Relaxed structures: Pmc21 AlGaN2(110) [wurtzite (10-10)] on P21/c Ba2Bi2O5(100)

3 cells of AlGaN2(110) on 2 of Ba2Bi2O5(100), with [1-10] along [001]; the film is strained by −1.2% and −3.3% in the plane and +1.6% along its normal. The learned potential PET-MAD placed the film on the substrate, for up to three pairs of terminations. DFT then relaxed up to 6 Å on each side of the interface, with the rest of the substrate held and the rest of the film rigid, and the same atoms of each slab alone.

The strained slab of Pmc21 AlGaN2(110) [wurtzite (10-10)] alone (42 Al, 42 Ga and 84 N atoms), relaxed in r2SCAN+rVV10:
168
Lattice="6.07 0 0 0 15.0854 0 0 0 30.72" pbc="T T F"
N 3.025 3.681 6.596
N 5.999 3.76 6.605
N 3.025 8.71 6.596
N 5.999 8.788 6.605
N 3.025 13.738 6.596
N 5.999 13.817 6.605
Ga 3.002 0.435 6.841
Ga 3.002 5.464 6.841
Ga 3.002 10.492 6.841
Al 6.034 0.463 6.867
Al 6.034 5.492 6.867
Al 6.034 10.52 6.867
N 4.541 1.262 7.519
Ga 1.464 3.134 7.461
Al 4.528 3.13 7.45
N 4.541 6.291 7.519
Ga 1.464 8.163 7.461
Al 4.528 8.158 7.45
N 4.54 11.319 7.519
Ga 1.464 13.191 7.461
Al 4.528 13.186 7.45
N 1.459 1.201 7.594
N 1.459 6.23 7.594
N 1.459 11.258 7.594
N 4.545 3.679 9.322
N 4.545 8.708 9.322
N 4.545 13.736 9.322
Al 1.483 0.591 9.415
Ga 4.519 0.576 9.396
N 1.451 3.76 9.375
Al 1.483 5.619 9.415
Ga 4.519 5.604 9.396
N 1.451 8.788 9.375
Al 1.483 10.648 9.415
Ga 4.519 10.633 9.396
N 1.451 13.816 9.375
N 2.976 1.18 10.348
N 6.061 1.249 10.293
Ga 2.993 3.125 10.302
Al 6.038 3.124 10.283
N 2.976 6.209 10.348
N 6.061 6.277 10.293
Ga 2.993 8.153 10.302
Al 6.038 8.152 10.283
N 2.976 11.237 10.348
N 6.061 11.306 10.293
Ga 2.993 13.181 10.302
Al 6.038 13.181 10.283
Al 3.003 0.603 12.139
Ga 6.038 0.595 12.113
N 6.066 3.682 12.087
N 2.968 3.759 12.142
Al 3.003 5.632 12.139
Ga 6.038 5.623 12.113
N 6.066 8.71 12.087
N 2.968 8.788 12.142
Al 3.003 10.66 12.139
Ga 6.038 10.652 12.113
N 6.066 13.739 12.087
N 2.968 13.816 12.142
N 1.508 1.234 13.053
N 4.496 1.178 13.109
Al 1.483 3.108 13.058
Ga 4.518 3.118 13.08
N 4.496 6.207 13.109
N 1.508 6.262 13.053
Al 1.483 8.137 13.058
Ga 4.518 8.146 13.08
N 4.496 11.235 13.109
N 1.508 11.29 13.053
Al 1.483 13.165 13.058
Ga 4.518 13.175 13.08
N 1.516 3.682 14.85
N 1.516 8.71 14.85
N 1.516 13.739 14.85
Ga 1.488 0.595 14.876
Al 4.523 0.603 14.902
N 4.488 3.759 14.905
Ga 1.488 5.623 14.876
Al 4.523 5.632 14.902
N 4.488 8.788 14.905
Ga 1.488 10.652 14.876
Al 4.523 10.66 14.902
N 4.488 13.816 14.905
N 3.028 1.234 15.816
Al 3.003 3.108 15.82
Ga 6.038 3.118 15.843
N 3.028 6.262 15.816
Al 3.003 8.137 15.82
Ga 6.038 8.146 15.843
N 3.028 11.29 15.816
Al 3.003 13.165 15.82
Ga 6.038 13.175 15.843
N 6.016 1.178 15.871
N 6.016 6.207 15.871
N 6.016 11.235 15.871
Ga 3.009 0.595 17.639
N 3.036 3.682 17.613
Ga 3.009 5.623 17.639
N 3.036 8.71 17.613
Ga 3.009 10.652 17.639
N 3.036 13.739 17.613
Al 6.043 0.603 17.665
N 6.008 3.759 17.667
Al 6.043 5.632 17.665
N 6.008 8.788 17.667
Al 6.043 10.66 17.665
N 6.008 13.816 17.667
N 1.466 1.178 18.634
N 4.548 1.234 18.579
Ga 1.488 3.118 18.606
Al 4.523 3.108 18.583
N 1.466 6.207 18.634
N 4.548 6.262 18.579
Ga 1.488 8.146 18.606
Al 4.523 8.137 18.583
N 1.466 11.235 18.634
N 4.548 11.29 18.579
Ga 1.488 13.175 18.606
Al 4.523 13.165 18.583
Al 1.487 0.61 20.433
Ga 4.53 0.608 20.416
N 4.551 3.691 20.376
N 1.463 3.763 20.425
Al 1.487 5.639 20.433
Ga 4.53 5.637 20.416
N 4.551 8.719 20.376
N 1.463 8.791 20.425
Al 1.487 10.667 20.433
Ga 4.53 10.665 20.416
N 4.551 13.748 20.376
N 1.463 13.82 20.425
N 0.002 1.239 21.344
Ga 3.003 3.089 21.319
Al 6.044 3.099 21.302
N 0.002 6.267 21.344
Ga 3.003 8.118 21.319
Al 6.044 8.128 21.302
N 0.002 11.296 21.344
Ga 3.003 13.146 21.319
Al 6.044 13.156 21.302
N 2.981 1.163 21.399
N 2.981 6.192 21.399
N 2.981 11.22 21.399
N 6.067 3.713 23.129
N 6.067 8.741 23.129
N 6.067 13.77 23.129
N 2.982 3.768 23.202
N 2.982 8.796 23.202
N 2.982 13.825 23.202
Al 2.994 0.608 23.264
Ga 6.058 0.616 23.253
Al 2.994 5.637 23.264
Ga 6.058 5.644 23.253
Al 2.994 10.665 23.264
Ga 6.058 10.673 23.253
Ga 4.522 2.941 23.863
Al 1.49 2.97 23.852
Al 1.49 7.998 23.852
Ga 4.522 7.97 23.863
Al 1.49 13.027 23.852
Ga 4.522 12.998 23.863
N 1.523 1.235 24.108
N 4.497 1.161 24.123
N 4.497 6.189 24.123
N 1.523 6.264 24.108
N 4.497 11.218 24.123
N 1.523 11.292 24.108
